Relaxed structures from a DFT study of CH3 adsorbed on Cu(111)

They can include metastable forms and reference structures, such as a clean host or a free molecule. Learned potentials proposed many of the starting structures, and made any amorphous part.

A slab (CCu64H3), relaxed in rev-vdW-DF2 with the first 32 atoms held:
68
Lattice="10.2041 0 0 -5.102 8.837 0 0 0 22.5" pbc="T T F"
Cu 1.276 0.736 6
Cu 3.826 0.736 6
Cu 6.378 0.736 6
Cu 8.929 0.736 6
Cu 0 2.946 6
Cu 2.551 2.946 6
Cu 5.102 2.946 6
Cu 7.653 2.946 6
Cu -1.276 5.155 6
Cu 1.275 5.155 6
Cu 3.826 5.155 6
Cu 6.378 5.155 6
Cu -2.551 7.364 6
Cu 0 7.364 6
Cu 2.551 7.364 6
Cu 5.102 7.364 6
Cu 0 0 8.083
Cu 2.551 0 8.083
Cu 5.102 0 8.083
Cu 7.653 0 8.083
Cu -1.276 2.209 8.083
Cu 1.275 2.209 8.083
Cu 3.826 2.209 8.083
Cu 6.378 2.209 8.083
Cu -2.551 4.418 8.083
Cu 0 4.418 8.083
Cu 2.551 4.418 8.083
Cu 5.102 4.418 8.083
Cu -3.827 6.628 8.083
Cu -1.276 6.628 8.083
Cu 1.276 6.628 8.083
Cu 3.826 6.628 8.083
Cu -0.026 1.491 10.146
Cu 2.524 1.488 10.139
Cu 5.067 1.488 10.142
Cu 7.619 1.489 10.142
Cu 1.247 3.695 10.146
Cu 6.345 3.695 10.142
Cu -2.578 5.913 10.142
Cu -0.031 5.912 10.142
Cu 5.071 5.91 10.149
Cu -1.307 8.123 10.142
Cu -1.306 3.7 10.153
Cu 3.793 3.727 10.18
Cu 2.523 5.91 10.152
Cu -3.883 8.107 10.18
Cu 1.267 8.105 10.177
Cu 3.797 8.115 10.152
Cu 1.238 0.764 12.203
Cu 3.787 0.759 12.21
Cu 6.337 0.764 12.204
Cu 8.89 0.792 12.177
Cu -0.038 2.967 12.218
Cu 2.509 2.964 12.203
Cu 5.066 2.966 12.203
Cu 7.614 2.966 12.214
Cu -1.313 5.178 12.214
Cu 1.208 5.16 12.177
Cu 6.37 5.159 12.175
Cu -2.587 7.386 12.203
Cu -0.044 7.386 12.204
Cu 3.786 5.19 12.27
Cu 2.519 7.383 12.271
Cu 5.052 7.381 12.27
C 3.802 6.642 13.955
H 3.801 5.622 14.387
H 2.917 7.153 14.381
H 4.685 7.153 14.387

A slab (CCu64H3), relaxed in rev-vdW-DF2 with the first 32 atoms held:
68
Lattice="10.2041 0 0 -5.102 8.837 0 0 0 22.5" pbc="T T F"
Cu 1.276 0.736 6
Cu 3.826 0.736 6
Cu 6.378 0.736 6
Cu 8.929 0.736 6
Cu 0 2.946 6
Cu 2.551 2.946 6
Cu 5.102 2.946 6
Cu 7.653 2.946 6
Cu -1.276 5.155 6
Cu 1.275 5.155 6
Cu 3.826 5.155 6
Cu 6.378 5.155 6
Cu -2.551 7.364 6
Cu 0 7.364 6
Cu 2.551 7.364 6
Cu 5.102 7.364 6
Cu 0 0 8.083
Cu 2.551 0 8.083
Cu 5.102 0 8.083
Cu 7.653 0 8.083
Cu -1.276 2.209 8.083
Cu 1.275 2.209 8.083
Cu 3.826 2.209 8.083
Cu 6.378 2.209 8.083
Cu -2.551 4.418 8.083
Cu 0 4.418 8.083
Cu 2.551 4.418 8.083
Cu 5.102 4.418 8.083
Cu -3.827 6.628 8.083
Cu -1.276 6.628 8.083
Cu 1.276 6.628 8.083
Cu 3.826 6.628 8.083
Cu 5.071 1.489 10.149
Cu -1.306 3.7 10.141
Cu 3.796 3.701 10.141
Cu 2.519 5.91 10.137
Cu 5.07 5.91 10.139
Cu -3.859 8.117 10.141
Cu -1.305 8.119 10.149
Cu 1.245 8.118 10.139
Cu 3.794 8.118 10.137
Cu -0.034 1.505 10.164
Cu 2.523 1.489 10.15
Cu 7.622 1.505 10.166
Cu 1.231 3.695 10.164
Cu 6.363 3.693 10.165
Cu -2.567 5.899 10.165
Cu -0.043 5.902 10.165
Cu 8.889 0.721 12.185
Cu 1.24 0.757 12.202
Cu 3.789 0.758 12.214
Cu 6.336 0.756 12.201
Cu 2.516 2.966 12.202
Cu 5.063 2.966 12.199
Cu 1.269 5.196 12.185
Cu 3.786 5.176 12.205
Cu 6.306 5.196 12.187
Cu -2.589 7.388 12.199
Cu -0.039 7.39 12.2
Cu 2.51 7.388 12.207
Cu 5.064 7.388 12.205
Cu -0.055 2.977 12.261
Cu 7.63 2.974 12.268
Cu -1.312 5.161 12.267
C -1.317 3.705 13.96
H -0.434 3.194 14.389
H 8.003 3.196 14.391
H -1.316 4.726 14.389
